Relaxed structures: Fm-3m SrF2(111) on I41/amd TbPO4(100)

6 cells of SrF2(111) on 2 of TbPO4(100), with [1-21] along [010]; the film is strained by −1.4% and −2.7% in the plane and +1.9% along its normal. The learned potential PET-MAD placed the film on the substrate, for up to three pairs of terminations. DFT then relaxed up to 6 Å on each side of the interface, with the rest of the substrate held and the rest of the film rigid, and the same atoms of each slab alone.

The interface (72 F, 96 O, 24 P, 36 Sr and 24 Tb atoms), relaxed in r2SCAN+rVV10:
252
Lattice="0 6.8821 0 -12.0798 0 0 0 0 53.76" pbc="T T F"
O -6.562 0 7.099
O -0.522 0 7.099
O -7.031 3.44 7.099
O -0.991 3.44 7.099
P -7.572 0 8.22
P -1.532 0 8.22
O -8.578 1.188 8.209
O -2.538 1.188 8.209
O -11.053 2.253 8.208
O -5.013 2.253 8.208
P -12.059 3.441 8.219
P -6.02 3.441 8.219
O -11.055 4.63 8.205
O -5.015 4.63 8.205
O -8.577 5.694 8.206
O -2.537 5.694 8.206
Tb -10.669 0 8.337
Tb -4.629 0 8.337
Tb -8.964 3.442 8.339
Tb -2.924 3.442 8.339
O -6.915 3.442 9.506
O -0.875 3.442 9.506
O -6.676 6.881 9.506
O -0.636 6.881 9.506
O -9.593 3.443 10.519
O -3.553 3.443 10.519
O -10.039 6.881 10.519
O -3.999 6.881 10.519
P -9.066 0 11.717
Tb -6.057 0.001 11.718
P -3.026 0 11.717
Tb -0.017 0.001 11.718
O -8.111 1.207 11.719
O -2.071 1.207 11.719
O -11.52 2.235 11.72
O -5.48 2.235 11.72
P -10.565 3.442 11.718
Tb -7.534 3.442 11.717
P -4.525 3.442 11.718
Tb -1.494 3.442 11.717
O -11.521 4.648 11.722
O -5.481 4.648 11.722
O -8.109 5.676 11.721
O -2.07 5.676 11.721
O -10.015 0 12.926
O -3.975 0 12.926
O -9.614 3.441 12.926
O -3.574 3.441 12.926
O -6.594 0 13.957
O -0.555 0 13.957
O -6.995 3.441 13.957
O -0.955 3.441 13.957
Tb -10.57 0 15.162
P -7.55 0 15.162
Tb -4.53 0 15.162
P -1.51 0 15.162
O -8.505 1.205 15.162
O -2.465 1.205 15.162
O -11.124 2.236 15.162
O -5.085 2.236 15.162
Tb -9.06 3.441 15.162
P -6.04 3.441 15.162
Tb -3.02 3.441 15.162
P 0 3.441 15.162
O -11.124 4.646 15.162
O -5.085 4.646 15.162
O -8.505 5.677 15.162
O -2.465 5.677 15.162
O -6.594 0 16.367
O -0.555 0 16.367
O -6.995 3.441 16.367
O -0.955 3.441 16.367
O -10.015 0 17.398
O -3.975 0 17.398
O -9.614 3.441 17.398
O -3.574 3.441 17.398
P -9.06 0 18.603
Tb -6.04 0 18.603
P -3.02 0 18.603
Tb 0 0 18.603
O -8.104 1.205 18.603
O -2.064 1.205 18.603
O -11.525 2.236 18.603
O -5.485 2.236 18.603
P -10.57 3.441 18.603
Tb -7.55 3.441 18.603
P -4.53 3.441 18.603
Tb -1.51 3.441 18.603
O -11.525 4.646 18.603
O -5.485 4.646 18.603
O -8.104 5.677 18.603
O -2.064 5.677 18.603
O -10.015 0 19.808
O -3.975 0 19.808
O -9.614 3.441 19.808
O -3.574 3.441 19.808
O -6.594 0 20.839
O -0.555 0 20.839
O -6.995 3.441 20.839
O -0.955 3.441 20.839
Tb -4.522 0.005 22.046
O -2.462 1.212 22.049
O -11.118 2.234 22.046
P -12.074 3.44 22.037
Tb -3.027 3.446 22.038
O -11.115 4.645 22.046
O -5.086 4.652 22.047
O -8.509 5.675 22.05
P -7.551 6.881 22.043
P -1.504 0.004 22.053
O -8.511 1.203 22.052
O -5.083 2.24 22.052
Tb -9.06 3.439 22.058
P -6.044 3.445 22.051
O -2.466 5.681 22.056
Tb -10.566 6.879 22.059
O -6.59 -0.001 23.244
O -0.958 3.442 23.234
O -0.547 0.006 23.262
O -7.002 3.445 23.258
O -3.929 0.046 24.299
O -9.625 3.418 24.325
O -3.616 3.477 24.291
O -9.999 6.847 24.33
Tb -5.983 0.018 25.447
Tb -1.558 3.453 25.415
P -2.999 0.02 25.534
O -8.098 1.212 25.494
O -11.562 2.231 25.523
O -5.508 2.251 25.494
P -10.591 3.433 25.536
Tb -7.59 3.434 25.511
P -4.558 3.465 25.517
O -11.535 4.652 25.481
O -5.533 4.661 25.523
O -2.048 5.687 25.504
Tb -12.046 6.873 25.522
P -9.04 6.875 25.541
O -2.017 1.216 25.557
O -8.065 5.675 25.563
O -3.646 3.446 26.746
O -9.942 0.014 26.784
O -3.92 0.002 26.753
O -9.694 3.446 26.78
F -6.538 0.258 27.511
F -1.017 3.662 27.476
F -6.985 3.246 27.673
F -0.58 6.657 27.687
Sr -2.677 5.14 28.743
Sr -8.747 1.75 28.799
Sr -4.772 1.968 28.781
Sr -10.77 5.427 28.867
Sr -6.998 5.362 29.037
Sr -0.969 1.886 29.055
F -2.916 0.488 29.497
F -4.931 4.421 29.457
F -10.956 1.022 29.563
F -8.954 3.96 29.599
F -8.875 6.493 29.741
F -6.654 0.98 29.832
F -2.865 3.022 29.758
F -0.539 4.301 29.804
F -4.795 1.935 31.349
F -2.761 5.39 31.308
F -0.77 1.867 31.423
F -8.817 1.95 31.355
F -6.784 5.318 31.399
F -10.839 5.395 31.366
Sr -10.788 0.783 32.202
Sr -6.82 0.794 32.242
Sr -2.815 0.785 32.204
Sr -8.843 4.23 32.214
Sr -4.737 4.21 32.175
Sr -0.779 4.229 32.236
F -10.83 3.083 33.085
F -6.803 3.083 33.085
F -2.777 3.083 33.085
F -8.817 6.524 33.085
F -4.79 6.524 33.085
F -0.764 6.524 33.085
F -10.83 0.774 34.74
F -6.803 0.774 34.74
F -2.777 0.774 34.74
F -8.817 4.215 34.74
F -4.79 4.215 34.74
F -0.763 4.215 34.74
Sr -10.83 3.076 35.611
Sr -6.803 3.076 35.611
Sr -2.777 3.076 35.611
Sr -8.817 6.517 35.611
Sr -4.79 6.517 35.611
Sr -0.763 6.517 35.611
F -8.817 1.936 36.483
F -4.79 1.936 36.483
F -0.764 1.936 36.483
F -10.83 5.377 36.483
F -6.803 5.377 36.483
F -2.777 5.377 36.483
F -10.83 3.068 38.138
F -6.803 3.068 38.138
F -2.777 3.068 38.138
F -8.817 6.509 38.138
F -4.79 6.509 38.138
F -0.763 6.509 38.138
Sr -8.817 1.929 39.009
Sr -4.79 1.929 39.009
Sr -0.763 1.929 39.009
Sr -10.83 5.37 39.009
Sr -6.803 5.37 39.009
Sr -2.777 5.37 39.009
F -10.83 0.789 39.881
F -6.803 0.789 39.881
F -2.777 0.789 39.881
F -8.817 4.23 39.881
F -4.79 4.23 39.881
F -0.764 4.23 39.881
F -8.817 1.921 41.535
F -4.79 1.921 41.535
F -0.763 1.921 41.535
F -10.83 5.362 41.535
F -6.803 5.362 41.535
F -2.777 5.362 41.535
Sr -10.835 0.782 42.409
Sr -6.808 0.782 42.409
Sr -2.781 0.782 42.409
Sr -8.821 4.223 42.409
Sr -4.795 4.223 42.409
Sr -0.768 4.223 42.409
F -10.828 3.086 43.287
F -6.802 3.086 43.287
F -2.775 3.086 43.287
F -8.815 6.527 43.287
F -4.788 6.527 43.287
F -0.762 6.527 43.287
F -10.829 0.77 44.91
F -6.802 0.77 44.91
F -2.776 0.77 44.91
F -8.816 4.211 44.91
F -4.789 4.211 44.91
F -0.762 4.211 44.91
Sr -10.83 3.069 45.792
Sr -6.804 3.069 45.792
Sr -2.777 3.069 45.792
Sr -8.817 6.511 45.792
Sr -4.791 6.511 45.792
Sr -0.764 6.511 45.792
F -8.814 1.931 46.657
F -4.788 1.931 46.657
F -0.761 1.931 46.657
F -10.828 5.372 46.657
F -6.801 5.372 46.657
F -2.774 5.372 46.657

The strained slab of Fm-3m SrF2(111) alone (72 F and 36 Sr atoms), relaxed in r2SCAN+rVV10:
108
Lattice="0 6.8821 0 -12.0798 0 0 0 0 32" pbc="T T F"
F -10.827 3.079 6.652
F -6.8 3.079 6.652
F -2.773 3.079 6.652
F -8.813 6.52 6.652
F -4.787 6.52 6.652
F -0.76 6.52 6.652
Sr -8.815 1.937 7.518
Sr -4.788 1.937 7.518
Sr -0.761 1.937 7.518
Sr -10.828 5.378 7.518
Sr -6.801 5.378 7.518
Sr -2.775 5.378 7.518
F -10.827 0.797 8.401
F -6.801 0.797 8.401
F -2.774 0.797 8.401
F -8.814 4.238 8.401
F -4.787 4.238 8.401
F -0.761 4.238 8.401
F -8.815 1.927 10.023
F -4.788 1.927 10.023
F -0.762 1.927 10.023
F -10.828 5.368 10.023
F -6.802 5.368 10.023
F -2.775 5.368 10.023
Sr -10.829 0.788 10.9
Sr -6.803 0.788 10.9
Sr -2.776 0.788 10.9
Sr -8.816 4.229 10.9
Sr -4.79 4.229 10.9
Sr -0.763 4.229 10.9
F -10.829 3.091 11.777
F -6.802 3.091 11.777
F -2.776 3.091 11.777
F -8.816 6.532 11.777
F -4.789 6.532 11.777
F -0.763 6.532 11.777
F -10.829 0.782 13.431
F -6.802 0.782 13.431
F -2.776 0.782 13.431
F -8.816 4.223 13.431
F -4.789 4.223 13.431
F -0.762 4.223 13.431
Sr -10.829 3.084 14.303
Sr -6.802 3.084 14.303
Sr -2.776 3.084 14.303
Sr -8.816 6.525 14.303
Sr -4.789 6.525 14.303
Sr -0.762 6.525 14.303
F -8.816 1.944 15.174
F -4.789 1.944 15.174
F -0.763 1.944 15.174
F -10.829 5.385 15.174
F -6.802 5.385 15.174
F -2.776 5.385 15.174
F -10.829 3.076 16.828
F -6.802 3.076 16.828
F -2.776 3.076 16.828
F -8.816 6.517 16.828
F -4.789 6.517 16.828
F -0.762 6.517 16.828
Sr -8.816 1.937 17.7
Sr -4.789 1.937 17.7
Sr -0.762 1.937 17.7
Sr -10.829 5.378 17.7
Sr -6.802 5.378 17.7
Sr -2.776 5.378 17.7
F -10.829 0.797 18.572
F -6.802 0.797 18.572
F -2.776 0.797 18.572
F -8.816 4.238 18.572
F -4.789 4.238 18.572
F -0.763 4.238 18.572
F -8.816 1.929 20.226
F -4.789 1.929 20.226
F -0.762 1.929 20.226
F -10.829 5.37 20.226
F -6.802 5.37 20.226
F -2.776 5.37 20.226
Sr -10.834 0.79 21.1
Sr -6.807 0.79 21.1
Sr -2.78 0.79 21.1
Sr -8.82 4.231 21.1
Sr -4.794 4.231 21.1
Sr -0.767 4.231 21.1
F -10.827 3.093 21.978
F -6.801 3.093 21.978
F -2.774 3.093 21.978
F -8.814 6.535 21.978
F -4.787 6.535 21.978
F -0.761 6.535 21.978
F -10.828 0.778 23.601
F -6.801 0.778 23.601
F -2.775 0.778 23.601
F -8.815 4.219 23.601
F -4.788 4.219 23.601
F -0.761 4.219 23.601
Sr -10.829 3.077 24.483
Sr -6.803 3.077 24.483
Sr -2.776 3.077 24.483
Sr -8.816 6.518 24.483
Sr -4.79 6.518 24.483
Sr -0.763 6.518 24.483
F -8.813 1.939 25.349
F -4.787 1.939 25.349
F -0.76 1.939 25.349
F -10.827 5.38 25.349
F -6.8 5.38 25.349
F -2.773 5.38 25.349
